Relaxed surfaces of SrNi5P3 (Cmcm)

Miller indices refer to the conventional cell with roughly a = 3.6 Å, b = 11.7 Å, c = 11.5 Å. A slab's termination, or an adsorbate's site, needn't be the most stable one. Unless it was free, the lattice is the bulk crystal's, which may come from another functional.

A (130) slab (40 Ni, 24 P and 8 Sr atoms), relaxed in r2SCAN:
72
Lattice="7.9397 0 0 0 11.5216 0 0 0 26.7769" pbc="T T F"
P 0.958 8.641 7.864
Sr 4.318 8.641 8.068
Ni 1.586 6.675 8.586
Ni 1.586 10.608 8.586
Ni 7.235 7.468 8.766
Ni 7.235 9.815 8.766
P 7.721 0.334 9.072
P 7.721 5.427 9.072
Ni 5.531 0.048 9.465
Ni 5.531 5.713 9.465
P 3.352 6.129 9.701
P 3.352 11.153 9.701
Sr 6.91 2.88 10.443
P 6.438 8.641 10.422
Ni 1.425 0.752 10.461
Ni 3.86 1.653 10.507
Ni 3.86 4.108 10.507
Ni 1.425 5.009 10.461
Sr 1.756 8.641 10.868
P 2.11 2.88 11.1
Ni 7.191 6.496 11.084
Ni 7.191 10.786 11.084
Ni 4.724 7.425 11.171
Ni 4.724 9.858 11.171
P 5.309 0.446 11.667
P 5.309 5.315 11.667
Ni 3.057 5.852 12.076
Ni 3.057 11.43 12.076
P 0.859 6.18 12.483
P 0.859 11.102 12.483
Ni 1.405 1.672 12.913
Ni 1.405 4.089 12.913
P 4.071 8.641 13.029
Ni 6.863 0.784 13.145
Ni 6.863 4.977 13.145
Sr 4.467 2.88 13.322
Sr 7.197 8.641 13.455
Ni 4.801 6.545 13.632
Ni 4.801 10.738 13.632
P 7.593 2.88 13.748
Ni 2.319 7.433 13.864
Ni 2.319 9.849 13.864
P 2.866 0.42 14.294
P 2.866 5.341 14.294
Ni 0.668 0.091 14.701
Ni 0.668 5.669 14.701
P 6.356 6.207 15.11
P 6.356 11.075 15.11
Ni 6.941 1.664 15.606
Ni 6.941 4.097 15.606
Ni 4.473 0.735 15.693
Ni 4.473 5.026 15.693
P 1.615 8.641 15.676
Sr 1.969 2.88 15.909
Ni 2.3 6.512 16.316
Ni 7.805 7.414 16.27
Sr 4.754 8.641 16.334
Ni 7.805 9.869 16.27
Ni 2.3 10.77 16.316
P 5.226 2.88 16.355
P 0.372 0.368 17.076
P 0.372 5.393 17.076
Ni 6.133 5.809 17.312
Ni 6.133 11.473 17.312
P 3.943 6.095 17.705
P 3.943 11.187 17.705
Ni 4.43 1.707 18.011
Ni 4.43 4.054 18.011
Ni 2.139 0.914 18.191
Ni 2.139 4.847 18.191
Sr 7.347 2.88 18.709
P 2.767 2.88 18.913

A (001) slab (20 Ni, 12 P and 4 Sr atoms), relaxed in r2SCAN:
36
Lattice="6.1077 0 0 -2.1067 6.8579 0 0 0 26.9216" pbc="T T F"
Sr 1.977 0.603 7.826
P 2.943 6.554 7.945
Ni 5.041 1.575 8.982
Ni 4 4.984 8.973
Ni 1.776 6.14 9.895
P 0.762 2.175 10.121
Ni 2.808 2.734 10.077
P -0.266 5.486 10.116
Ni 6.08 0.004 10.607
Ni 5.029 3.425 10.6
P 4.215 1.29 10.995
P 3.178 4.725 11.006
Ni 2.171 0.625 11.356
Ni 1.112 4.115 11.395
Ni 0.003 1.877 12.235
Ni -1.056 5.31 12.243
P 1.236 0.38 13.451
Sr 3.211 2.86 13.469
P 0.183 3.809 13.471
Sr 2.158 6.289 13.452
Ni -0.003 1.881 14.679
Ni -1.05 5.306 14.687
Ni 2.165 0.686 15.527
Ni 1.118 4.054 15.566
P 4.231 1.296 15.916
P 3.162 4.719 15.926
Ni 5.026 3.433 16.314
Ni 3.976 6.854 16.322
P 0.787 2.057 16.805
P -0.291 5.604 16.801
Ni 1.755 6.163 16.845
Ni 2.829 2.711 17.027
Ni 5.053 1.555 17.948
Ni 3.987 5.004 17.94
P 3.996 3.125 18.977
Sr 0.924 4.032 19.095

A (113) slab (50 Ni, 30 P and 10 Sr atoms), relaxed in r2SCAN with the first 28 atoms held:
90
Lattice="6.1077 0 0 -2.9477 15.4456 0 0 0 28.148" pbc="T T F"
Ni 0.024 6.095 11.83
Ni -1.151 15.045 11.791
P 4.253 7.41 12.231
P 0.225 3.901 12.469
Ni 5.079 2.004 12.775
Ni 1.053 15.175 12.816
Ni -0.024 12.901 12.857
P -1.278 11.005 13.162
P 0.802 7.495 13.4
Ni -1.078 8.81 13.801
Ni -2.85 15.306 13.84
Sr 1.816 10.372 13.871
Ni 1.151 5.278 14.081
Ni -1.053 6.311 14.095
Ni 2.85 7.343 14.108
P 1.855 13.448 14.119
P -0.802 14.619 14.071
Sr 2.185 2.25 14.318
Ni -2.204 12.761 14.349
Ni 5.079 3.811 14.388
P 3.199 5.127 14.789
P 5.279 1.617 15.027
Ni 1.078 15.166 15.332
Ni -1.078 10.618 15.415
Ni 0 12.892 15.373
P 3.776 8.721 15.72
P -0.252 5.211 15.958
Ni 3.977 6.527 16.359
Ni 5.048 1.935 7.895
Ni -0.07 4.197 7.872
P 3.98 0.084 8.174
P 2.824 12.04 8.298
Sr -2.024 14.904 8.386
Ni 1.123 13.346 8.748
P 0.816 2.523 8.92
P 4.203 3.757 8.877
Ni 2.146 4.341 8.983
Sr 4.235 6.94 9.027
Ni 1.071 10.91 9.073
Ni -1.221 11.933 9.113
Ni 2.865 1.888 9.212
Ni 3.289 10.06 9.162
Ni 1.047 8.34 9.366
P -0.744 9.723 9.555
P 1.182 6.179 9.808
Ni 5.028 2.034 10.315
Ni 0.004 4.257 10.273
Ni 1.044 15.188 10.358
P -0.221 13.277 10.564
P 1.86 9.745 10.838
Ni 1.166 2.14 11.215
Ni -0.071 11.07 11.259
Sr 2.867 12.695 11.326
P 5.874 0.299 11.549
P 3.197 1.457 11.519
Ni 2.206 7.564 11.519
Ni -0.003 8.619 11.588
Ni 3.905 9.608 11.576
Sr 3.256 4.556 11.754
Sr 0.74 8.061 16.429
Ni 2.204 13.021 16.424
Ni 0.095 3.014 16.611
Ni 4.002 4.005 16.604
P -1.874 12.314 16.643
Ni 1.79 5.061 16.674
P 0.818 11.158 16.67
Ni 4.074 1.551 16.93
Sr -1.815 15.367 16.861
Ni 2.84 10.443 16.986
P 2.138 2.868 17.347
P 1.275 14.784 17.626
Ni -1.016 10.574 17.843
Ni 0.011 12.868 17.832
Ni 4.019 8.332 18.032
P 2.78 6.42 18.342
P 4.739 2.894 18.641
Ni 2.934 4.264 18.823
Ni 0.706 2.551 19.027
Ni 1.149 10.71 18.966
Ni 5.219 0.678 19.08
Ni 2.925 1.698 19.111
Sr -0.286 5.698 19.169
Ni 1.845 8.275 19.17
P -0.225 8.862 19.253
P 3.21 10.017 19.275
Ni -0.064 14.712 19.442
Sr 3.094 13.118 19.77
P 1.174 0.564 19.885
P 0.032 12.525 20.017
Ni -1.013 10.637 20.241

A (131) slab (40 Ni, 24 P and 8 Sr atoms), relaxed in r2SCAN with the first 27 atoms held:
72
Lattice="7.9397 0 0 2.4309 11.8197 0 0 0 25.7182" pbc="T T F"
Ni 4.774 4.849 10.956
Sr 7.19 6.945 11.219
Ni 2.286 5.684 11.298
P 2.884 3.523 11.369
Ni 8.587 3.85 11.83
Ni 2.286 8.045 11.839
Ni 6.891 10.573 11.767
Ni 9.378 11.473 11.822
Ni 4.774 8.945 11.894
P 6.349 4.176 12.292
Sr 2.044 0.755 12.442
Ni 6.947 2.015 12.363
Ni 4.46 2.85 12.704
P 2.884 9.96 12.842
P 5.173 0.655 12.876
Ni 8.587 9.465 13.116
P 1.63 6.455 13.356
P 6.349 8.97 13.39
Ni 2.343 4.26 13.528
Sr 4.759 6.356 13.79
P 8.393 2.935 13.94
Ni 7.795 5.095 13.869
Ni 4.46 9.985 14.338
Ni 6.156 3.261 14.402
Ni 7.795 7.457 14.41
Ni 6.947 10.885 14.393
Ni 2.343 8.357 14.465
P 7.68 10.955 7.712
Ni 5.569 10.776 8.102
P 6.489 7.553 8.296
P 3.401 10.237 8.258
Sr 1.82 7.606 8.402
Ni 7.086 5.477 8.604
P 5.282 4.209 8.824
Ni 4.803 6.292 8.947
Ni 9.342 11.05 9.095
Ni 3.093 4.379 9.272
Ni 4.806 8.667 9.292
Ni 7.261 9.434 9.259
Ni 1.404 0.225 9.425
Sr 4.495 1.41 9.609
P 8.864 4.734 9.597
Ni 1.436 2.58 9.93
Ni 6.917 3.456 10.11
P 7.606 1.244 10.279
P 5.326 10.587 10.262
Ni 3.074 9.99 10.55
P 3.998 7.097 10.786
P 8.795 9.553 10.785
Ni 4.51 1.452 14.945
P 3.913 3.624 14.91
Sr 7.483 0.185 14.977
Ni 2.053 2.303 15.231
P 2.801 0.04 15.423
P 8.357 9.344 15.501
Ni 6.14 8.988 15.684
P 7.163 5.819 15.974
Ni 7.817 3.627 16.139
P 3.911 8.373 16.051
Ni 5.371 4.549 16.336
P 5.869 2.386 16.658
Sr 2.322 5.764 16.668
Ni 5.425 6.97 16.673
Ni 7.826 7.724 16.84
Ni 2.08 9.452 16.841
Ni 4.358 10.346 16.787
Ni 3.696 2.759 16.981
Ni 1.984 0.837 17.27
P 1.511 2.912 17.417
Ni 7.64 1.584 17.611
Sr 7.343 11.336 17.724
P 2.729 11.307 17.905

A (112) slab (40 Ni, 24 P and 8 Sr atoms), relaxed in r2SCAN:
72
Lattice="6.1077 0 0 2.1067 13.4081 0 0 0 27.8606" pbc="T T F"
P 4.122 1.133 8.009
Sr 0.969 0.343 8.13
P 0.852 3.595 8.26
P 1.755 10.927 8.604
Ni 2.717 2.686 8.771
Ni 6.216 12.359 8.821
Ni 5.184 2.766 9.202
Ni 6.136 5.305 9.229
Ni 3.805 10.961 9.436
Ni 6.109 10.013 9.605
Ni 2.216 9.141 9.845
Sr 3.174 5.993 10.043
Ni 3.939 0.923 10.192
Ni 6.072 7.492 10.305
P 4.296 8.882 10.304
Ni 1.126 3.469 10.532
P 4.837 12.5 10.606
P 3.221 2.928 10.876
P 5.884 1.736 11.119
P 6.3 5.517 11.33
Ni 1.802 1.102 11.505
P 6.897 9.149 11.543
Sr 7.925 12.109 11.478
Ni 4.958 10.502 11.736
Ni 5.102 3.671 11.92
Ni 2.84 9.141 12.316
Ni 4.008 1.492 12.525
Ni 5.051 8.164 12.491
Ni 1.159 7.143 12.64
Ni 5.006 12.626 12.897
Ni 5.089 5.751 13.214
P 3.209 7.108 13.338
Ni 6.223 1.778 13.436
Sr 2.208 4.233 13.436
P 3.778 10.815 13.625
P 2.153 1.132 13.798
P 4.795 0 14.063
P 5.277 3.725 14.235
Sr 6.847 10.306 14.425
Ni 2.833 12.761 14.425
P 5.847 7.431 14.522
Ni 3.967 8.788 14.647
Ni 4.049 1.913 14.964
Ni 1.788 7.396 15.22
Ni 5.048 13.048 15.336
Ni 4.005 6.376 15.37
Ni 6.216 5.398 15.545
Ni 3.953 10.869 15.94
Ni 4.097 4.037 16.125
P 2.158 5.391 16.318
Ni 5.147 0.029 16.355
Sr 1.13 2.43 16.383
P 2.756 9.023 16.53
P 3.171 12.803 16.742
P 5.835 11.612 16.985
P 4.218 2.04 17.255
Ni 1.822 11.071 17.329
P 4.76 5.657 17.557
Ni 2.983 7.047 17.556
Ni 3.01 0.209 17.669
Sr 5.882 8.547 17.817
Ni 6.839 5.398 18.016
Ni 2.947 4.526 18.255
Ni 5.25 3.578 18.425
Ni 2.919 9.234 18.632
Ni 3.871 11.773 18.659
Ni 2.839 2.18 19.039
Ni 6.339 11.853 19.09
P 1.193 3.612 19.256
P 2.096 10.944 19.601
Sr 5.98 0.788 19.73
P 2.827 -0.001 19.852

A (131) slab (80 Ni, 48 P and 16 Sr atoms), relaxed in r2SCAN:
144
Lattice="12.0671 0 0 -3.1989 15.5539 0 0 0 25.685" pbc="T T F"
Ni 11.882 0.136 7.8
P 11.197 2.17 7.987
P 7.683 6.236 8.069
P 9.582 9.887 8.084
P 6.104 14.026 8.054
Sr 8.293 2.983 8.191
Sr 6.7 10.777 8.181
Ni 4.167 12.979 8.348
Ni 5.761 5.212 8.359
P 4.114 6.708 8.589
P 2.502 14.475 8.573
Ni 6.052 7.598 8.746
Ni 4.429 15.357 8.72
Ni 5.423 1.097 9.002
Ni -0.349 4.054 9.028
Ni 8.379 8.129 9.015
Ni 3.818 8.875 9.007
Ni -1.974 11.822 9.028
Ni 1.019 1.901 9.105
Ni 9.6 5.963 9.136
Ni -0.603 9.694 9.145
Ni 8.027 13.698 9.088
Ni 9.893 0.316 9.154
Sr 1.154 6.895 9.242
Sr -0.457 14.677 9.226
P 5.353 3.312 9.331
P 3.756 11.087 9.332
Ni 3.343 2.373 9.664
Ni 1.734 10.15 9.666
Ni 3.725 4.943 9.826
Ni 2.131 12.723 9.828
P 10.365 7.936 9.891
P 11.963 0.157 9.958
P 1.678 3.829 9.975
P 0.082 11.627 9.98
Ni 10.902 2.199 10.318
Ni 9.273 9.987 10.356
P 10.068 4.349 10.464
P 8.463 12.131 10.479
P 8.254 0.759 10.577
P 6.705 8.559 10.562
Ni 4.587 7.34 10.766
Ni 2.987 15.114 10.762
Ni 6.544 2.129 11.038
Sr 7.164 5.324 11.005
Ni 4.958 9.895 11.035
Sr 5.568 13.104 11.002
P 4.533 1.131 11.061
P 2.933 8.912 11.064
Ni 10.711 6.39 11.425
Ni -0.019 4.164 11.536
Ni -1.622 11.953 11.541
Ni 9.108 14.173 11.455
Ni 8.844 2.664 11.61
Ni 4.515 3.434 11.578
Ni 8.676 8.112 11.642
Ni 7.239 10.453 11.641
Ni 2.922 11.206 11.575
Ni 10.261 0.357 11.678
Ni 2.317 4.656 12.01
Ni 0.717 12.43 12.014
Sr 1.67 1.391 12.136
P 4.296 5.642 12.059
Sr 0.048 9.16 12.133
P 2.696 13.413 12.055
Ni 2.609 7.259 12.433
Ni 1.012 15.033 12.432
P 0.641 6.097 12.549
P 10.856 2.455 12.56
P 9.248 10.237 12.584
P -0.958 13.875 12.564
Ni 9.926 4.522 12.831
Ni 8.343 12.305 12.854
P 7.16 2.952 13.121
P 9.022 6.59 13.1
P 5.561 10.73 13.136
P 7.413 14.372 13.125
Ni 5.19 1.794 13.253
Ni 3.594 9.568 13.252
Sr 4.532 15.436 13.549
P 3.506 3.414 13.63
Sr 6.154 7.666 13.552
P 1.906 11.185 13.626
Ni 5.486 4.397 13.671
Ni 3.886 12.171 13.675
Ni 11.207 0.916 14.007
Ni -1.036 6.374 14.044
Ni 9.593 8.715 14.042
Ni 7.824 4.874 14.144
Ni 3.28 5.621 14.109
Ni 6.222 12.663 14.149
Ni 1.688 13.393 14.107
Ni -2.641 14.163 14.075
Ni 9.162 2.654 14.23
Ni 7.558 10.437 14.26
P 4.868 0.142 14.624
Ni 1.244 6.932 14.649
P 3.269 7.914 14.621
Ni -0.341 14.698 14.647
Sr 0.634 3.723 14.683
Sr -0.961 11.503 14.68
Ni 3.215 1.713 14.923
Ni 1.615 9.487 14.919
P 1.147 0.514 15.108
P -0.502 8.268 15.123
P 9.806 4.696 15.206
P 8.202 12.478 15.221
Ni 8.996 6.84 15.329
Ni 7.368 14.628 15.367
P 9.506 1.116 15.727
P 6.12 5.2 15.705
P 4.525 12.998 15.71
P 7.905 8.891 15.794
Ni 4.071 4.104 15.857
Ni 2.477 11.884 15.859
Ni 4.469 6.677 16.019
Ni 2.859 14.454 16.021
P 2.446 5.74 16.353
Sr 5.048 9.932 16.443
P 0.85 13.515 16.354
Ni 11.576 0.957 16.531
Sr 6.659 2.15 16.459
Ni 6.806 7.133 16.54
Ni 8.669 10.864 16.549
Ni 10.242 3.129 16.597
Ni 5.184 14.926 16.58
Ni 3.978 0.176 16.683
Ni 8.176 5.005 16.657
Ni 2.384 7.952 16.678
Ni 9.891 8.698 16.67
Ni 6.551 12.773 16.657
Ni 0.151 9.228 16.939
Ni 1.774 1.47 16.965
P 3.701 2.352 17.112
P 2.088 10.119 17.096
Ni 2.035 3.848 17.337
Ni 0.441 11.615 17.326
Sr -0.498 6.049 17.504
Sr -2.091 13.844 17.494
P 0.098 2.801 17.631
P 8.687 6.94 17.601
P -1.481 10.591 17.616
P 7.073 14.657 17.698
Ni 9.587 1.137 17.885
